Relaxed structures: I4/mmm MoSi2(001) on P3121 GeO2(01-11)

10 cells of MoSi2(001) on 3 of GeO2(01-11), with [130] along [10-1-1]; the film is strained by +3.4% and −1.0% in the plane and +0.0% along its normal. The learned potential PET-MAD placed the film on the substrate, for up to three pairs of terminations. DFT then relaxed up to 6 Å on each side of the interface, with the rest of the substrate held and the rest of the film rigid, and the same atoms of each slab alone.

The interface (54 Ge, 30 Mo, 108 O and 60 Si atoms), relaxed in r2SCAN+rVV10:
252
Lattice="7.3912 7.081 0 -7.3912 7.081 0 0 0 46.08" pbc="T T F"
O -3.005 3.822 6.715
O 1.922 3.822 6.715
O -0.541 10.903 6.715
Ge -3.58 3.501 8.231
Ge 1.347 3.501 8.231
Ge -1.117 10.582 8.231
O -0.381 3.68 8.586
O -2.845 10.761 8.586
O 2.083 10.761 8.586
O 1.713 1.775 8.774
O -0.75 8.856 8.774
O 4.177 8.856 8.774
O -2.898 4.395 9.648
O 2.029 4.395 9.648
O -0.435 11.476 9.648
Ge -1.189 4.542 9.828
Ge 3.739 4.542 9.828
Ge 1.275 11.623 9.828
Ge -6.307 7.843 9.95
Ge -1.38 7.843 9.95
Ge 3.548 7.843 9.95
O -5.645 6.26 9.959
O -0.717 6.26 9.959
O 4.21 6.26 9.959
O -0.584 1.021 10.365
O -3.048 8.102 10.365
O 1.88 8.102 10.365
O -0.722 3.881 11.412
O -3.186 10.962 11.412
O 1.741 10.962 11.412
O -5.463 8.191 11.818
O -0.536 8.191 11.818
O 4.392 8.191 11.818
Ge -3.758 7.559 11.852
Ge 1.17 7.559 11.852
Ge 6.097 7.559 11.852
O -3.541 5.869 11.991
O 1.386 5.869 11.991
O -1.078 12.95 11.991
Ge -4.683 4.695 12.59
Ge 0.244 4.695 12.59
Ge -2.219 11.776 12.59
O -0.559 1.251 13.226
O -3.022 8.332 13.226
O 1.905 8.332 13.226
Ge 1.1 1.782 13.334
O -3.632 3.524 13.343
O 1.296 3.524 13.343
Ge -1.364 8.863 13.334
Ge 3.564 8.863 13.334
O -1.168 10.605 13.343
O -5.665 5.61 13.705
O -0.737 5.61 13.705
O 4.19 5.61 13.705
O -5.665 8.317 14.868
O -0.737 8.317 14.868
O 4.19 8.317 14.868
O -1.168 3.322 15.231
Ge -1.364 5.064 15.24
Ge 3.564 5.064 15.24
O -3.632 10.403 15.231
O 1.296 10.403 15.231
Ge 1.1 12.145 15.24
O -3.022 5.595 15.347
O 1.905 5.595 15.347
O -0.559 12.675 15.347
Ge -2.2 2.137 15.989
Ge -4.664 9.218 15.989
Ge 0.264 9.218 15.989
O -5.486 5.761 16.632
O -0.559 5.761 16.632
O 4.369 5.761 16.632
Ge -3.827 6.292 16.739
Ge 1.1 6.292 16.739
Ge 6.027 6.292 16.739
O -3.632 8.033 16.748
O 1.296 8.033 16.748
O 6.223 8.033 16.748
O 1.726 3.039 17.111
O -0.737 10.12 17.111
O 4.19 10.12 17.111
O -3.201 5.745 18.273
O 1.727 5.745 18.273
O -0.737 12.826 18.273
Ge 1.1 2.492 18.645
O -6.095 7.831 18.636
O -1.168 7.831 18.636
O 3.76 7.831 18.636
Ge -1.364 9.573 18.645
Ge 3.564 9.573 18.645
O -0.559 3.023 18.752
O -3.022 10.104 18.752
O 1.905 10.104 18.752
Ge -2.2 6.647 19.395
Ge 2.727 6.646 19.395
Ge 0.264 13.728 19.395
O -3.022 3.189 20.037
O 1.905 3.189 20.037
O -0.559 10.27 20.037
Ge -1.364 3.72 20.145
Ge 3.564 3.72 20.145
Ge 1.1 10.801 20.145
O -1.168 5.462 20.153
O 3.76 5.462 20.153
O 1.296 12.543 20.153
O -3.201 7.548 20.516
O 1.727 7.548 20.516
O 6.654 7.548 20.516
O -0.737 3.173 21.678
O -3.201 10.254 21.678
O 1.727 10.254 21.678
O -3.632 5.26 22.041
O 1.296 5.26 22.041
O -1.168 12.341 22.041
Ge -3.827 7.001 22.05
Ge 1.1 7.001 22.05
Ge 6.027 7.001 22.05
O -5.486 7.532 22.158
O -0.559 7.532 22.158
O 4.369 7.532 22.158
Ge 0.295 4.051 22.776
Ge 2.743 11.145 22.788
Ge -2.229 11.153 22.826
O -0.591 0.76 23.351
O 1.386 2.89 23.438
O -3.007 7.702 23.435
O 1.916 7.825 23.354
Ge 1.091 1.166 23.559
Ge -1.323 8.176 23.598
Ge 3.596 8.225 23.583
O -1.267 9.949 23.648
O 3.744 9.984 23.612
O 1.711 12.115 23.792
O 3.985 4.814 23.877
O -0.677 4.885 23.947
O -0.581 7.711 25.105
O -0.628 12.533 25.143
O 1.932 5.814 25.203
O -5.998 7.781 25.192
O 4.24 7.771 25.153
O -2.927 5.208 25.344
Ge 0.937 11.702 25.295
Ge 3.168 4.556 25.41
Ge -1.33 4.506 25.507
O 0.922 10 25.584
O -1.381 2.803 25.878
O 2.322 3.163 25.986
Ge -0.497 9.102 26.381
O -5.569 5.496 26.521
Ge -3.909 6.025 26.511
Ge 4.613 8.91 26.535
O 4.447 4.654 26.602
O -3.763 7.752 26.638
Ge -5.367 8.633 26.646
Ge 1.078 6.243 26.665
Ge -1.471 12.607 26.655
O -0.431 5.349 26.787
O 0.98 7.9 27.399
O 5.675 7.099 27.478
O -0.415 11.6 27.644
O 2.285 5.527 27.723
O -3.57 5.24 28.064
Si 1.218 1.331 29.103
Si 1.226 8.257 29.147
Si 5.628 7.038 29.22
Si -0.199 4.122 29.347
Si -4.66 5.5 29.323
Si 2.622 5.579 29.319
Si 4.12 9.671 29.263
Si -3.267 9.834 29.329
Si -0.25 11.302 29.258
Si -1.719 7.043 29.38
Mo -0.983 2.021 30.416
Mo 1.966 10.47 30.444
Mo 4.883 4.88 30.494
Mo 0.461 6.249 30.55
Mo 3.403 7.634 30.545
Mo -4.003 7.688 30.511
Mo -0.941 9.15 30.499
Mo 0.481 13.379 30.504
Mo 1.966 3.423 30.561
Mo -2.502 4.846 30.559
Si 1.215 1.312 31.768
Si -0.273 4.13 31.804
Si 2.674 5.541 31.83
Si -4.708 5.55 31.797
Si -1.751 6.974 31.803
Si 5.657 6.971 31.785
Si 1.21 8.383 31.782
Si -3.206 9.816 31.786
Si 4.151 9.8 31.778
Si -0.244 11.251 31.783
Si -1.006 2.015 33.089
Si 1.952 3.423 33.1
Si -2.488 4.847 33.086
Si 4.912 4.854 33.088
Si 0.471 6.271 33.104
Si -3.968 7.687 33.09
Si 3.426 7.679 33.099
Si -0.993 9.106 33.079
Si 1.948 10.509 33.082
Si 0.476 13.36 33.086
Mo 1.212 1.311 34.382
Mo -0.266 4.143 34.382
Mo -4.701 5.56 34.382
Mo 2.69 5.559 34.382
Mo -1.744 6.976 34.382
Mo 5.647 6.976 34.382
Mo 1.212 8.392 34.382
Mo -3.223 9.808 34.382
Mo 4.168 9.808 34.382
Mo -0.266 11.224 34.382
Si -1.006 2.019 35.65
Si 1.951 3.435 35.65
Si -2.484 4.851 35.65
Si 4.907 4.851 35.65
Si 0.473 6.268 35.65
Si -3.962 7.684 35.65
Si 3.429 7.684 35.65
Si -1.005 9.1 35.65
Si 1.951 10.516 35.65
Si 0.473 13.349 35.65
Si 1.213 1.309 36.949
Si -0.266 4.141 36.949
Si -4.7 5.558 36.949
Si 2.691 5.558 36.949
Si -1.744 6.974 36.949
Si 5.647 6.974 36.949
Si 1.213 8.39 36.949
Si -3.222 9.806 36.949
Si 4.169 9.806 36.949
Si -0.266 11.223 36.949
Mo -1.004 2.016 38.206
Mo 1.952 3.433 38.206
Mo -2.482 4.849 38.206
Mo 4.909 4.849 38.206
Mo 0.474 6.265 38.206
Mo -3.961 7.681 38.206
Mo 3.43 7.681 38.206
Mo -1.004 9.097 38.206
Mo 1.952 10.514 38.206
Mo 0.474 13.346 38.206
Si 1.21 1.309 39.432
Si -0.268 4.141 39.432
Si -4.703 5.557 39.432
Si 2.689 5.557 39.432
Si -1.746 6.974 39.432
Si 5.645 6.974 39.432
Si 1.21 8.39 39.432
Si -3.224 9.806 39.432
Si 4.167 9.806 39.432
Si -0.268 11.222 39.432

The strained slab of I4/mmm MoSi2(001) alone (30 Mo and 60 Si atoms), relaxed in r2SCAN+rVV10:
90
Lattice="7.3912 7.081 0 -7.3912 7.081 0 0 0 24" pbc="T T F"
Si 1.201 1.325 6.956
Si -0.277 4.157 6.956
Si -4.712 5.573 6.956
Si 2.68 5.573 6.956
Si -1.755 6.989 6.955
Si 5.636 6.989 6.956
Si 1.201 8.405 6.956
Si -3.234 9.822 6.956
Si 4.158 9.822 6.956
Si -0.277 11.238 6.956
Mo -1.016 2.033 8.131
Mo 1.94 3.449 8.131
Mo -2.494 4.865 8.131
Mo 4.897 4.865 8.131
Mo 0.462 6.281 8.131
Mo -3.973 7.698 8.131
Mo 3.418 7.698 8.131
Mo -1.016 9.114 8.131
Mo 1.94 10.53 8.131
Mo 0.462 13.362 8.131
Si 1.201 1.325 9.42
Si -0.277 4.157 9.42
Si -4.712 5.573 9.42
Si 2.679 5.573 9.42
Si -1.755 6.989 9.42
Si 5.636 6.989 9.42
Si 1.201 8.406 9.42
Si -3.233 9.822 9.42
Si 4.158 9.822 9.42
Si -0.277 11.238 9.42
Si -1.017 2.033 10.708
Si 1.94 3.449 10.708
Si -2.495 4.866 10.708
Si 4.896 4.865 10.708
Si 0.462 6.282 10.708
Si -3.973 7.698 10.708
Si 3.418 7.698 10.708
Si -1.017 9.114 10.708
Si 1.94 10.53 10.708
Si 0.462 13.363 10.708
Mo 1.201 1.325 12.003
Mo -0.278 4.157 12.003
Mo -4.712 5.574 12.003
Mo 2.679 5.574 12.003
Mo -1.756 6.99 12.003
Mo 5.635 6.99 12.003
Mo 1.201 8.406 12.003
Mo -3.234 9.822 12.003
Mo 4.157 9.822 12.003
Mo -0.278 11.238 12.003
Si -1.017 2.033 13.271
Si 1.94 3.449 13.271
Si -2.495 4.866 13.271
Si 4.896 4.865 13.271
Si 0.461 6.282 13.271
Si -3.973 7.698 13.271
Si 3.418 7.698 13.271
Si -1.017 9.114 13.271
Si 1.94 10.53 13.271
Si 0.461 13.363 13.271
Si 1.201 1.323 14.57
Si -0.277 4.156 14.57
Si -4.712 5.572 14.57
Si 2.679 5.572 14.57
Si -1.755 6.988 14.57
Si 5.636 6.988 14.57
Si 1.201 8.404 14.57
Si -3.234 9.82 14.57
Si 4.158 9.82 14.57
Si -0.277 11.237 14.57
Mo -1.016 2.03 15.827
Mo 1.941 3.447 15.827
Mo -2.494 4.863 15.827
Mo 4.897 4.863 15.827
Mo 0.463 6.279 15.827
Mo -3.972 7.695 15.827
Mo 3.419 7.695 15.827
Mo -1.016 9.111 15.827
Mo 1.941 10.528 15.827
Mo 0.463 13.36 15.827
Si 1.199 1.323 17.053
Si -0.279 4.155 17.053
Si -4.714 5.572 17.053
Si 2.677 5.572 17.053
Si -1.758 6.988 17.053
Si 5.634 6.988 17.053
Si 1.199 8.404 17.053
Si -3.236 9.82 17.053
Si 4.155 9.82 17.053
Si -0.279 11.236 17.053
